Relaxed surfaces of MoHf2Sn3Ta6 (Cccm)

Miller indices refer to the conventional cell with roughly a = 7.5 Å, b = 22.5 Å, c = 5.4 Å. A slab's termination, or an adsorbate's site, needn't be the most stable one. Unless it was free, the lattice is the bulk crystal's, which may come from another functional.

A (001) slab (16 Hf, 8 Mo, 24 Sn and 48 Ta atoms), relaxed in r2SCAN:
96
Lattice="7.4464 0 0 0 22.8303 0 0 0 25.6509" pbc="T T F"
Hf 4.489 4.69 7.316
Hf 6.689 6.934 7.375
Mo 0.006 22.774 7.991
Sn 2.072 20.868 8.387
Sn 5.488 1.95 8.536
Sn 5.712 17.178 8.477
Sn 2.053 13.217 8.614
Sn 1.847 5.716 8.659
Sn 5.539 9.632 8.654
Ta 0.852 2.644 9.017
Ta 2.946 16.172 9.004
Ta 0.996 18.103 8.989
Ta 6.711 20.152 9.017
Ta 4.82 21.962 9.039
Ta 2.674 0.835 9.069
Ta 2.804 8.684 9.09
Ta 0.983 10.489 9.1
Ta 6.589 12.372 9.121
Ta 4.752 14.269 9.085
Ta 6.554 4.724 9.156
Ta 4.624 6.717 9.175
Hf 0.124 15.226 9.793
Hf 3.827 19.041 9.819
Hf 3.63 3.723 10.009
Hf 0.046 7.71 10.04
Mo 3.72 11.376 10.217
Mo 0.044 22.816 10.247
Ta 4.728 16.126 11.263
Ta 6.591 18.101 11.348
Ta 1.054 19.96 11.336
Ta 4.705 0.917 11.436
Ta 6.516 2.815 11.436
Ta 0.955 12.331 11.358
Ta 2.761 14.297 11.441
Ta 2.862 21.89 11.403
Ta 0.98 4.665 11.498
Ta 2.715 6.692 11.504
Ta 4.629 8.559 11.464
Ta 6.482 10.458 11.492
Sn 1.93 17.129 11.522
Sn 1.852 1.826 11.643
Sn 5.557 13.271 11.614
Sn 5.685 20.937 11.586
Sn 5.553 5.668 11.724
Sn 1.858 9.536 11.671
Mo 3.715 11.41 12.686
Hf 0.066 15.186 12.753
Hf 3.77 19.058 12.775
Hf 3.657 3.771 12.898
Hf 7.4 7.643 12.876
Mo 0.008 22.825 12.964
Sn 5.617 17.084 13.927
Sn 5.613 1.856 14.037
Sn 1.872 13.241 14.008
Sn 1.865 20.952 13.979
Sn 1.793 5.714 14.129
Sn 5.484 9.522 14.065
Ta 1.008 18.107 14.147
Ta 0.962 2.882 14.21
Ta 0.862 10.475 14.247
Ta 6.465 12.333 14.214
Ta 4.654 14.23 14.215
Ta 2.744 16.08 14.153
Ta 6.541 19.974 14.187
Ta 4.688 21.873 14.159
Ta 2.768 0.916 14.292
Ta 4.578 6.686 14.303
Ta 2.669 8.545 14.315
Ta 6.441 4.711 14.387
Mo 3.679 11.401 15.404
Mo 0.003 22.791 15.434
Hf 0.093 15.139 15.641
Hf 3.678 19.125 15.611
Hf 7.342 7.626 15.832
Hf 3.599 3.811 15.858
Ta 4.581 0.956 16.53
Ta 4.616 16.14 16.495
Ta 6.546 18.132 16.476
Ta 6.417 2.853 16.566
Ta 0.777 4.756 16.647
Ta 4.458 8.736 16.634
Ta 6.349 10.547 16.612
Ta 1.049 12.25 16.582
Ta 2.871 14.059 16.634
Ta 0.919 20.099 16.561
Ta 2.741 21.904 16.551
Ta 2.728 6.688 16.662
Sn 1.67 1.802 17.037
Sn 1.876 17.131 16.992
Sn 5.631 21.047 16.997
Sn 5.682 13.366 17.115
Sn 5.458 5.763 17.174
Sn 1.651 9.453 17.263
Mo 3.717 11.359 17.66
Hf 6.681 16.105 18.334
Hf 4.48 18.349 18.276

A (001) slab (8 Hf, 4 Mo, 12 Sn and 24 Ta atoms), relaxed in r2SCAN with the first 24 atoms held:
48
Lattice="7.4464 0 0 3.7232 11.4151 0 0 0 24.3195" pbc="T T F"
Mo 0 0 10.163
Hf 3.723 3.787 10.163
Hf 7.446 7.629 10.163
Ta 4.697 0.894 11.494
Sn 1.821 1.849 11.494
Ta 6.509 2.81 11.494
Ta 8.385 4.703 11.494
Sn 5.585 5.708 11.494
Ta 2.784 6.712 11.494
Ta 4.66 8.605 11.494
Sn 9.349 9.566 11.494
Ta 6.472 10.521 11.494
Mo 0 0 12.825
Hf 3.723 3.787 12.825
Hf 7.446 7.629 12.825
Ta 2.749 0.894 14.157
Sn 5.626 1.849 14.157
Ta 0.937 2.81 14.157
Ta 6.507 4.703 14.157
Sn 1.862 5.708 14.157
Ta 4.662 6.712 14.157
Ta 10.233 8.605 14.157
Sn 5.544 9.566 14.157
Ta 8.42 10.521 14.157
Hf 4.376 4.536 7.389
Hf 6.794 6.88 7.389
Mo 0 0 7.882
Sn 5.491 1.93 8.619
Sn 5.678 9.486 8.619
Sn 1.862 5.708 8.7
Ta 0.884 2.662 8.922
Ta 10.285 8.753 8.922
Ta 2.684 0.869 8.992
Ta 8.485 10.546 8.992
Ta 6.568 4.679 9.079
Ta 4.602 6.736 9.079
Mo 0 0 15.415
Hf 3.69 3.761 15.781
Hf 7.479 7.654 15.781
Ta 4.642 0.929 16.575
Ta 6.504 2.839 16.586
Ta 8.31 4.724 16.57
Ta 2.859 6.692 16.57
Ta 4.665 8.576 16.586
Ta 6.528 10.486 16.575
Sn 1.742 1.776 16.986
Sn 5.585 5.708 17.034
Sn 9.427 9.639 16.986

A (021) slab (12 Hf, 6 Mo, 18 Sn and 36 Ta atoms), relaxed in r2SCAN with the first 29 atoms held:
72
Lattice="7.4464 0 0 3.7232 12.5963 0 0 0 29.4599" pbc="T T F"
Sn 5.544 8.643 11.883
Ta 2.786 3.295 12.326
Mo 3.723 6.405 12.308
Ta 10.233 9.514 12.289
Sn 5.544 4.166 12.733
Hf 7.446 1.847 13.12
Ta 8.42 5.031 13.136
Ta 4.662 11.23 13.09
Sn 9.308 12.14 13.514
Ta 2.784 0.454 13.939
Ta 6.472 6.652 13.892
Hf 7.446 9.836 13.909
Sn 9.349 7.517 14.296
Ta 4.66 2.169 14.739
Mo 3.723 5.279 14.721
Ta 4.66 8.389 14.702
Sn 1.903 3.04 15.146
Hf 7.446 0.722 15.533
Ta 6.472 3.905 15.549
Ta 10.231 10.104 15.503
Sn 5.585 11.014 15.927
Ta 8.42 5.527 16.305
Hf 7.446 8.71 16.322
Ta 8.385 11.924 16.352
Sn 5.544 6.392 16.709
Mo 3.723 4.153 17.134
Ta 2.786 7.263 17.115
Ta 2.786 1.043 17.152
Sn 5.544 1.915 17.559
Ta 3.077 5.415 7.929
Sn 5.673 6.654 7.863
Hf 7.674 4.409 8.116
Ta 0.641 0.72 8.602
Sn 5.409 1.953 8.55
Ta 8.574 7.221 8.571
Hf 7.108 12.342 8.827
Ta 2.548 2.721 9.154
Ta 6.638 8.967 9.255
Sn 9.482 9.873 9.326
Mo 3.691 7.47 9.838
Ta 4.578 4.413 9.974
Ta 4.798 10.747 9.984
Sn 1.85 5.256 10.466
Hf 7.392 2.969 10.554
Ta 6.515 6.118 10.722
Ta 10.246 12.422 10.694
Sn 1.885 0.701 11.185
Ta 8.399 7.855 11.423
Hf 7.499 10.996 11.353
Ta 4.639 1.567 11.507
Ta 4.627 8.978 17.928
Ta 0.986 2.734 18.039
Hf 3.783 12.126 18.078
Sn 9.319 9.874 18.269
Ta 6.483 10.712 18.741
Ta 6.512 4.415 18.764
Hf 7.386 7.595 18.899
Sn 1.859 5.32 19.005
Ta 4.606 6.159 19.485
Ta 8.448 12.455 19.521
Mo 3.791 3.057 19.687
Sn 1.931 0.643 20.129
Ta 6.606 1.69 20.209
Ta 2.553 7.863 20.284
Hf 3.339 10.891 20.654
Sn 5.385 8.65 20.893
Ta 8.062 9.841 20.851
Ta 1.223 3.366 20.956
Hf 7.767 6.212 21.383
Mo 4.344 1.553 21.513
Ta 3.149 5.185 21.546
Sn 5.824 4.015 21.746

A (101) slab (20 Hf, 10 Mo, 30 Sn and 60 Ta atoms), relaxed in r2SCAN:
120
Lattice="9.1547 0 0 0 22.8303 0 0 0 24.739" pbc="T T F"
Ta 5.685 15.916 7.739
Ta 1.108 18.33 7.739
Ta 5.544 0.665 7.822
Ta 1.1 2.928 7.789
Hf 6.618 3.463 7.839
Hf 2.041 7.952 7.839
Ta 5.677 8.487 7.789
Ta 0.966 10.75 7.822
Hf 2.008 15.496 7.847
Hf 6.585 18.749 7.847
Sn 4.548 5.639 7.921
Sn 9.125 5.776 7.921
Sn 4.671 13.097 7.958
Sn 8.955 13.379 7.977
Sn 4.378 20.867 7.977
Sn 0.094 21.148 7.958
Mo 2.181 0.36 8.201
Mo 6.758 11.055 8.201
Ta 8.41 16.422 8.625
Ta 3.833 17.824 8.625
Ta 8.464 1.116 8.696
Ta 3.842 2.543 8.705
Ta 8.419 8.873 8.705
Ta 3.887 10.299 8.696
Ta 2.349 4.652 9.677
Ta 6.926 6.763 9.677
Ta 2.31 12.291 9.689
Ta 6.887 21.954 9.689
Ta 6.896 14.355 9.773
Ta 2.318 19.891 9.773
Hf 3.855 15.157 10.002
Hf 8.432 19.089 10.002
Hf 8.386 3.821 10.05
Hf 3.809 7.595 10.05
Mo 8.41 11.419 10.196
Mo 3.832 22.826 10.196
Sn 6.121 1.871 10.341
Sn 1.543 9.544 10.341
Sn 1.564 17.074 10.303
Sn 6.142 17.172 10.303
Sn 1.55 1.907 10.408
Sn 6.128 9.508 10.408
Ta 5.447 4.707 10.671
Ta 0.869 6.708 10.671
Ta 0.828 14.239 10.714
Ta 5.406 20.006 10.714
Ta 5.48 12.304 10.769
Ta 0.903 21.942 10.769
Ta 8.385 0.875 11.804
Ta 3.859 2.895 11.825
Ta 8.437 8.52 11.825
Ta 3.807 10.54 11.804
Ta 8.426 16.11 11.78
Ta 3.849 18.136 11.78
Hf 0.844 3.932 12.369
Sn 3.133 5.708 12.369
Sn 7.71 5.708 12.369
Hf 5.421 7.484 12.369
Mo 0.844 11.482 12.369
Sn 3.089 13.299 12.354
Sn 7.754 13.299 12.385
Hf 5.421 15.162 12.369
Hf 0.844 19.083 12.369
Sn 3.177 20.946 12.385
Sn 7.666 20.946 12.354
Mo 5.421 22.763 12.369
Ta 2.458 0.875 12.935
Ta 6.983 2.895 12.914
Ta 2.406 8.52 12.914
Ta 7.035 10.54 12.935
Ta 2.416 16.11 12.959
Ta 6.994 18.136 12.959
Ta 5.362 12.304 13.969
Ta 0.86 14.239 14.025
Ta 5.437 20.006 14.025
Ta 0.785 21.942 13.969
Ta 5.396 4.707 14.068
Ta 0.818 6.708 14.068
Sn 0.137 1.907 14.331
Sn 4.715 9.508 14.331
Sn 4.722 1.871 14.398
Sn 0.145 9.544 14.398
Sn 0.123 17.074 14.435
Sn 4.701 17.172 14.435
Mo 2.433 11.419 14.543
Mo 7.01 22.826 14.543
Hf 2.456 3.821 14.689
Hf 7.034 7.595 14.689
Hf 6.987 15.157 14.737
Hf 2.41 19.089 14.737
Ta 8.533 12.291 15.05
Ta 3.947 14.355 14.966
Ta 8.524 19.891 14.966
Ta 3.955 21.954 15.05
Ta 8.494 4.652 15.062
Ta 3.917 6.763 15.062
Ta 2.378 1.116 16.043
Ta 7.001 2.543 16.034
Ta 2.423 8.873 16.034
Ta 6.956 10.299 16.043
Ta 2.432 16.422 16.114
Ta 7.01 17.824 16.114
Mo 8.662 0.36 16.538
Mo 4.085 11.055 16.538
Sn 6.295 5.639 16.818
Sn 1.717 5.776 16.818
Sn 6.171 13.097 16.781
Sn 1.887 13.379 16.762
Sn 6.465 20.867 16.762
Sn 1.594 21.148 16.781
Ta 5.299 0.665 16.917
Hf 4.224 3.463 16.9
Hf 8.802 7.952 16.9
Ta 0.722 10.75 16.917
Hf 8.835 15.496 16.892
Hf 4.257 18.749 16.892
Ta 0.588 2.928 16.95
Ta 5.165 8.487 16.95
Ta 5.157 15.916 17
Ta 0.58 18.33 17

A (031) slab (20 Hf, 10 Mo, 30 Sn and 60 Ta atoms), relaxed in r2SCAN:
120
Lattice="7.4464 0 0 0 27.8651 0 0 0 24.8823" pbc="T T F"
Ta 0.903 8.281 7.821
Ta 3.109 12.999 7.809
Ta 2.82 22.214 7.821
Ta 0.614 26.932 7.809
Sn 5.397 0.314 7.948
Hf 0.206 2.794 7.907
Ta 3.006 3.823 7.889
Hf 0.32 12.03 7.905
Sn 5.773 14.246 7.948
Hf 3.517 16.727 7.907
Ta 0.717 17.756 7.889
Hf 3.403 25.963 7.905
Sn 5.504 9.424 7.977
Sn 5.665 23.356 7.977
Sn 5.619 5.011 8.056
Sn 5.551 18.943 8.056
Mo 3.462 7.409 8.305
Mo 0.261 21.342 8.305
Ta 2.502 0.959 8.688
Ta 2.63 10.153 8.728
Ta 1.222 14.892 8.688
Ta 1.094 24.085 8.728
Ta 1.14 5.574 8.82
Ta 2.584 19.507 8.82
Ta 4.634 11.742 9.721
Ta 6.535 25.674 9.721
Ta 4.534 2.506 9.757
Ta 6.553 7.118 9.793
Ta 6.635 16.439 9.757
Ta 4.617 21.05 9.793
Hf 7.371 0.973 10.101
Hf 7.429 10.239 10.118
Hf 3.799 14.905 10.101
Hf 3.741 24.171 10.118
Mo 3.647 5.562 10.23
Mo 0.076 19.495 10.23
Sn 1.797 3.271 10.404
Sn 1.878 12.546 10.361
Sn 1.926 17.203 10.404
Sn 1.845 26.479 10.361
Sn 1.829 7.889 10.476
Sn 1.894 21.822 10.476
Ta 6.428 4.027 10.815
Ta 4.597 8.586 10.779
Ta 6.562 13.296 10.775
Ta 4.741 17.959 10.815
Ta 6.573 22.519 10.779
Ta 4.608 27.228 10.775
Ta 2.773 0.985 11.825
Ta 0.95 14.918 11.825
Ta 0.854 5.564 11.884
Ta 2.821 10.231 11.87
Ta 2.869 19.496 11.884
Ta 0.902 24.164 11.87
Mo 3.735 4.009 12.441
Sn 5.501 6.292 12.432
Sn 5.585 10.976 12.441
Hf 3.857 13.32 12.422
Mo 7.435 17.942 12.441
Sn 5.669 20.224 12.432
Sn 5.585 24.908 12.441
Hf 7.313 27.253 12.422
Sn 5.501 1.727 12.45
Hf 7.313 8.631 12.461
Sn 5.669 15.659 12.45
Hf 3.857 22.564 12.461
Ta 0.854 2.455 12.998
Ta 0.902 11.72 13.012
Ta 2.869 16.388 12.998
Ta 2.821 25.653 13.012
Ta 2.773 7.033 13.057
Ta 0.95 20.966 13.057
Ta 6.428 3.992 14.067
Ta 4.608 8.655 14.107
Ta 6.573 13.365 14.104
Ta 4.741 17.924 14.067
Ta 6.562 22.588 14.107
Ta 4.597 27.298 14.104
Sn 1.829 0.129 14.406
Sn 1.894 14.062 14.406
Sn 1.797 4.748 14.479
Sn 1.845 9.405 14.522
Sn 1.926 18.681 14.479
Sn 1.878 23.337 14.522
Mo 3.647 2.456 14.652
Mo 0.076 16.389 14.652
Hf 7.371 7.046 14.781
Hf 3.741 11.712 14.765
Hf 3.799 20.978 14.781
Hf 7.429 25.645 14.765
Ta 6.553 0.901 15.09
Ta 4.534 5.512 15.125
Ta 4.617 14.833 15.09
Ta 6.635 19.445 15.125
Ta 6.535 10.209 15.162
Ta 4.634 24.142 15.162
Ta 1.14 2.445 16.063
Ta 2.584 16.377 16.063
Ta 2.502 7.059 16.195
Ta 1.094 11.798 16.154
Ta 1.222 20.992 16.195
Ta 2.63 25.731 16.154
Mo 3.462 0.609 16.577
Mo 0.261 14.542 16.577
Sn 5.619 3.008 16.826
Sn 5.551 16.94 16.826
Sn 5.397 7.705 16.934
Sn 5.665 12.527 16.905
Sn 5.773 21.637 16.934
Sn 5.504 26.46 16.905
Ta 3.006 4.195 16.993
Hf 0.206 5.225 16.975
Hf 3.403 9.921 16.977
Ta 0.717 18.128 16.993
Hf 3.517 19.157 16.975
Hf 0.32 23.853 16.977
Ta 0.614 8.952 17.073
Ta 2.82 13.67 17.061
Ta 3.109 22.885 17.073
Ta 0.903 27.602 17.061

A (191) slab (20 Hf, 10 Mo, 30 Sn and 60 Ta atoms), relaxed in r2SCAN:
120
Lattice="9.1547 0 0 0.2084 22.589 0 0 0 24.9216" pbc="T T F"
Hf 5.69 3.08 7.515
Ta 0.885 0.826 7.738
Hf 5.763 10.825 7.701
Sn 8.943 5.763 7.895
Ta 0.931 8.573 7.851
Sn 4.686 20.699 7.946
Ta 1.925 3.545 7.998
Sn 4.623 5.849 7.952
Ta 1.269 15.692 8.034
Sn 9.146 20.596 7.962
Ta 6.621 0.204 8.1
Sn 9.034 13.17 8.085
Sn 4.342 13.434 8.107
Mo 5.473 17.943 8.097
Ta 6.711 7.942 8.161
Ta 2.215 18.443 8.186
Ta 2.058 11.282 8.259
Ta 6.647 15.248 8.342
Hf 3.742 1.175 8.458
Hf 3.832 8.857 8.56
Ta 8.382 2.659 8.665
Ta 8.592 17.605 8.825
Ta 8.463 10.339 8.882
Mo 3.977 16.238 8.983
Hf 2.294 6.75 9.607
Ta 6.823 4.766 9.719
Ta 6.923 19.678 9.656
Hf 2.434 21.68 9.662
Ta 6.936 12.326 9.913
Ta 3.711 3.874 10.006
Mo 2.309 14.205 10.005
Ta 8.328 0.081 10.105
Sn 5.971 2.004 10.231
Ta 8.38 7.696 10.187
Ta 3.914 18.817 10.227
Sn 1.517 1.897 10.312
Ta 3.779 11.453 10.302
Ta 8.503 15.116 10.293
Sn 6.085 9.59 10.408
Sn 1.56 9.505 10.462
Hf 0.769 4.751 10.594
Sn 1.664 16.931 10.56
Sn 6.244 16.995 10.563
Ta 5.412 6.795 10.701
Hf 0.889 19.749 10.736
Ta 5.566 21.747 10.659
Ta 5.399 14.213 10.847
Mo 0.878 12.289 10.899
Ta 3.761 0.986 11.818
Hf 8.325 2.949 11.77
Ta 3.844 8.533 11.917
Mo 8.381 10.455 11.954
Ta 3.908 16.039 12.049
Hf 8.548 17.981 12.045
Ta 5.323 3.988 12.291
Sn 3.068 5.767 12.34
Ta 0.717 0.011 12.421
Sn 7.612 5.777 12.384
Ta 0.77 7.551 12.452
Ta 5.425 11.462 12.47
Sn 7.739 13.236 12.537
Ta 5.478 19.001 12.501
Sn 3.202 20.801 12.461
Sn 7.779 20.801 12.461
Sn 3.128 13.246 12.582
Ta 0.872 15.025 12.631
Hf 6.803 1.032 12.877
Ta 2.287 2.973 12.873
Mo 6.969 8.558 12.968
Ta 2.352 10.479 13.004
Ta 2.435 18.027 13.103
Hf 7.026 16.063 13.152
Mo 5.318 6.724 14.023
Ta 0.797 4.799 14.074
Ta 0.784 12.218 14.221
Hf 5.515 21.853 14.186
Hf 5.427 14.262 14.328
Ta 0.838 19.855 14.262
Sn 9.107 2.017 14.358
Sn 4.532 2.082 14.362
Sn 0.111 9.423 14.514
Sn 4.636 9.508 14.46
Ta 6.847 3.897 14.629
Ta 2.417 7.56 14.619
Sn 4.679 17.116 14.61
Ta 2.282 0.196 14.695
Ta 6.97 11.317 14.735
Sn 0.224 17.009 14.69
Ta 7.023 18.931 14.816
Mo 3.886 4.808 14.917
Ta 2.485 15.138 14.916
Ta 8.415 6.686 15.009
Ta 8.528 14.247 15.203
Hf 3.902 12.263 15.315
Hf 3.97 19.922 15.26
Ta 8.636 21.924 15.265
Mo 2.219 2.775 15.939
Ta 6.888 8.674 16.04
Ta 6.758 1.408 16.097
Ta 6.968 16.354 16.257
Hf 2.364 10.156 16.361
Hf 2.454 17.838 16.464
Ta 8.704 3.764 16.579
Ta 3.981 0.57 16.735
Ta 4.138 7.731 16.663
Mo 0.723 1.07 16.825
Sn 1.854 5.579 16.815
Sn 6.317 5.842 16.836
Ta 8.64 11.071 16.76
Ta 8.729 18.808 16.822
Ta 4.927 3.321 16.887
Ta 4.271 15.468 16.924
Sn 1.573 13.164 16.97
Sn 6.407 13.249 17.027
Sn 1.718 20.903 16.976
Sn 6.413 21.006 16.96
Ta 5.264 10.439 17.07
Hf 0.433 8.188 17.221
Ta 5.311 18.187 17.183
Hf 0.506 15.933 17.406

A (130) slab (16 Hf, 8 Mo, 24 Sn and 48 Ta atoms), relaxed in r2SCAN with the first 42 atoms held:
96
Lattice="10.6509 0 0 0 15.9708 0 0 0 25.6447" pbc="T T F"
Sn 0 2.248 11.491
Sn 5.325 2.248 11.491
Hf 1.331 4.963 11.496
Hf 3.994 4.963 11.496
Hf 6.657 4.963 11.496
Hf 9.32 4.963 11.496
Sn 0 7.638 11.483
Sn 5.325 7.638 11.483
Hf 1.331 10.313 11.47
Hf 3.994 10.313 11.47
Hf 6.657 10.313 11.47
Hf 9.32 10.313 11.47
Sn 0 13.029 11.475
Sn 5.325 13.029 11.475
Mo 1.331 15.624 11.483
Mo 3.994 15.624 11.483
Mo 6.657 15.624 11.483
Mo 9.32 15.624 11.483
Ta 2.663 2.215 12.822
Ta 7.988 2.215 12.822
Ta 2.663 7.566 12.845
Ta 7.988 7.566 12.845
Ta 2.663 12.959 12.779
Ta 7.988 12.959 12.779
Ta 0 0.936 14.073
Ta 5.325 0.936 14.073
Sn 2.663 10.242 14.144
Sn 7.988 10.242 14.144
Ta 0 11.605 14.101
Ta 5.325 11.605 14.101
Ta 0 14.27 14.118
Ta 5.325 14.27 14.118
Sn 2.663 15.575 14.077
Sn 7.988 15.575 14.077
Ta 0 3.577 14.215
Ta 5.325 3.577 14.215
Sn 2.663 4.909 14.211
Sn 7.988 4.909 14.211
Ta 0 6.214 14.17
Ta 5.325 6.214 14.17
Ta 0 8.879 14.187
Ta 5.325 8.879 14.187
Ta 7.988 2.217 7.694
Ta 2.663 2.401 7.696
Ta 2.663 12.893 7.676
Sn 7.988 4.93 8.606
Sn 2.663 5.084 8.591
Sn 2.663 10.169 8.558
Sn 7.988 10.352 8.639
Sn 7.988 15.502 8.672
Sn 2.663 15.66 8.737
Ta 5.412 0.995 8.932
Ta 10.565 0.995 8.932
Ta 0.094 3.536 8.875
Ta 5.231 3.536 8.875
Ta 0.137 11.718 8.918
Ta 5.188 11.718 8.918
Ta 5.358 6.302 9.015
Ta 10.618 6.302 9.015
Ta 5.352 8.948 8.99
Ta 10.624 8.948 8.99
Ta 0.046 14.301 8.986
Ta 5.279 14.301 8.986
Ta 7.988 7.618 9.933
Ta 2.663 7.631 9.971
Ta 7.988 12.986 9.988
Ta 2.663 13.017 10.146
Ta 7.988 2.179 10.175
Ta 2.663 2.279 10.164
Ta 2.663 2.274 15.498
Ta 2.663 12.943 15.547
Ta 7.988 12.932 15.547
Ta 7.988 2.26 15.564
Ta 2.663 7.565 15.648
Ta 7.988 7.55 15.599
Mo 6.566 4.902 16.544
Mo 9.41 4.902 16.544
Mo 1.381 4.828 16.619
Mo 3.944 4.828 16.619
Hf 1.313 10.181 16.709
Hf 4.013 10.181 16.709
Hf 6.643 10.157 16.714
Hf 9.334 10.157 16.714
Hf 1.339 15.601 16.703
Hf 3.986 15.601 16.703
Hf 6.65 15.569 16.674
Hf 9.327 15.569 16.674
Sn 0.001 12.889 16.836
Sn 5.325 12.889 16.836
Sn 5.347 2.279 16.997
Sn 10.629 2.279 16.997
Sn 0.053 7.456 17.008
Sn 5.272 7.456 17.008
Ta 2.663 2.947 17.978
Ta 7.988 3.392 18.024
Ta 7.988 6.447 18.028

A (110) slab (16 Hf, 8 Mo, 24 Sn and 48 Ta atoms), relaxed in r2SCAN:
96
Lattice="5.3254 0 0 0 24.014 0 0 0 29.1587" pbc="T T F"
Sn 0 19.039 7.509
Sn 2.663 3.662 8.327
Ta 0 2.285 8.439
Sn 2.663 15.542 8.448
Ta 0 14.173 8.5
Ta 2.663 18.645 8.659
Hf 1.358 21.447 8.736
Hf 3.967 21.447 8.736
Ta 2.663 0.782 8.844
Ta 2.663 6.656 8.802
Hf 1.381 9.415 8.792
Hf 3.945 9.415 8.792
Ta 2.663 12.644 8.865
Ta 0 16.624 9.294
Ta 0 4.642 9.367
Sn 0 23.923 9.855
Sn 0 11.837 9.964
Ta 0 7.141 10.251
Ta 0 19.048 10.434
Mo 1.333 2.4 10.93
Mo 3.992 2.4 10.93
Ta 2.663 17.211 10.927
Ta 2.663 23.312 10.95
Ta 2.663 5.207 10.961
Ta 2.663 11.298 11.044
Mo 1.332 14.328 10.982
Mo 3.994 14.328 10.982
Sn 2.663 20.251 11.079
Sn 2.663 8.251 11.17
Ta 0 21.533 11.563
Ta 0 9.496 11.687
Sn 0 4.689 12.224
Sn 0 16.626 12.196
Ta 0 23.942 12.779
Ta 0 11.914 12.867
Sn 2.663 1.164 13.238
Sn 2.663 13.151 13.324
Ta 2.663 4.061 13.396
Ta 2.663 10.168 13.441
Ta 2.663 16.047 13.369
Hf 1.33 19.036 13.417
Hf 3.995 19.036 13.417
Ta 2.663 22.193 13.357
Hf 1.334 7.062 13.52
Hf 3.991 7.062 13.52
Ta 0 2.316 13.929
Ta 0 14.314 13.939
Sn 0 21.467 14.52
Sn 0 9.474 14.639
Ta 0 4.611 15.23
Ta 0 16.627 15.219
Hf 1.334 23.879 15.639
Hf 3.991 23.879 15.639
Hf 1.33 11.905 15.742
Hf 3.995 11.905 15.742
Ta 2.663 20.773 15.717
Ta 2.663 2.866 15.762
Ta 2.663 8.748 15.802
Ta 2.663 14.894 15.789
Sn 2.663 17.79 15.834
Sn 2.663 5.763 15.921
Ta 0 19.027 16.292
Ta 0 6.999 16.38
Sn 0 2.238 16.935
Sn 0 14.315 16.962
Ta 0 21.445 17.472
Ta 0 9.408 17.596
Sn 2.663 22.69 17.988
Sn 2.663 10.69 18.08
Ta 2.663 19.643 18.115
Ta 2.663 1.72 18.198
Mo 1.333 4.527 18.229
Mo 3.992 4.527 18.229
Ta 2.663 7.629 18.209
Ta 2.663 13.73 18.232
Mo 1.332 16.613 18.177
Mo 3.994 16.613 18.177
Ta 0 11.893 18.725
Ta 0 23.8 18.907
Sn 0 19.104 19.194
Sn 0 7.018 19.304
Ta 0 2.285 19.792
Ta 0 14.317 19.865
Ta 2.663 6.145 20.314
Ta 2.663 18.297 20.294
Ta 2.663 0.271 20.357
Hf 1.358 9.494 20.422
Hf 3.967 9.494 20.422
Hf 1.381 21.526 20.366
Hf 3.945 21.526 20.366
Ta 2.663 12.296 20.5
Ta 0 4.642 20.72
Sn 2.663 15.399 20.711
Ta 0 16.769 20.659
Sn 2.663 3.265 20.831
Sn 0 11.902 21.649

A (111) slab (12 Hf, 6 Mo, 18 Sn and 36 Ta atoms), relaxed in r2SCAN with the first 30 atoms held:
72
Lattice="9.1547 0 0 -3.0284 11.6188 0 0 0 27.4208" pbc="T T F"
Hf 6.762 1.903 11.409
Ta 2.167 10.585 11.377
Ta 0.648 0.844 11.756
Sn -0.104 3.791 11.767
Sn 4.473 3.791 11.767
Ta -0.856 6.737 11.779
Hf 2.184 5.678 12.126
Ta 3.751 8.616 12.157
Ta 5.225 6.537 12.836
Mo -2.393 9.398 12.831
Ta 2.174 2.5 13.181
Ta 0.618 8.423 13.172
Sn -0.137 11.219 13.153
Sn 4.506 11.21 13.199
Hf 5.213 1.5 13.537
Ta 6.751 4.474 13.555
Ta 8.252 2.3 14.235
Hf 0.636 5.274 14.253
Ta 3.675 4.274 14.61
Sn -1.686 7.182 14.591
Sn 2.958 7.174 14.638
Ta 2.202 9.97 14.619
Ta 0.623 0.237 14.955
Mo 5.213 8.995 14.959
Ta -0.931 9.777 15.633
Hf 3.664 1.096 15.665
Ta 6.705 0.037 16.012
Sn 1.375 2.983 16.023
Sn 5.953 2.983 16.023
Ta 5.201 5.93 16.035
Sn 3.076 4.579 7.419
Sn 7.6 4.878 7.576
Hf 5.421 6.837 7.715
Ta 1.973 7.33 7.798
Ta 3.612 1.668 7.952
Ta 6.517 9.511 8.162
Ta -0.868 7.553 8.741
Sn 6.096 0.45 8.769
Mo 0.873 10.154 8.856
Sn 1.417 0.393 8.959
Ta 5.316 3.365 8.953
Ta 3.64 9.041 9.023
Hf 8.475 2.527 9.09
Ta 0.727 5.366 9.298
Hf 3.778 6.104 9.913
Ta 2.196 3.124 9.956
Ta 6.731 5.064 10.391
Ta 5.253 10.776 10.353
Sn 1.435 7.943 10.488
Sn 6.01 7.944 10.463
Ta 3.761 1.094 10.683
Mo -0.834 9.772 10.666
Ta 0.682 7.804 16.412
Hf -0.944 4.854 16.54
Ta 2.129 5.667 17.118
Mo 3.695 8.597 17.098
Sn 5.981 10.521 17.279
Ta 6.739 7.67 17.365
Sn 1.284 10.452 17.43
Ta 8.253 1.774 17.657
Ta 3.678 3.504 17.743
Hf 2.026 0.858 18.069
Ta 5.295 1.431 18.354
Ta 0.835 3.672 18.737
Hf 6.517 4.131 18.712
Mo 2.082 8.035 18.763
Ta -1.049 9.443 18.82
Sn 4.338 6.155 18.953
Sn -0.288 6.44 19.025
Ta 3.667 10.728 18.967
Ta 5.389 8.801 19.484
Hf -2.963 11.542 19.971
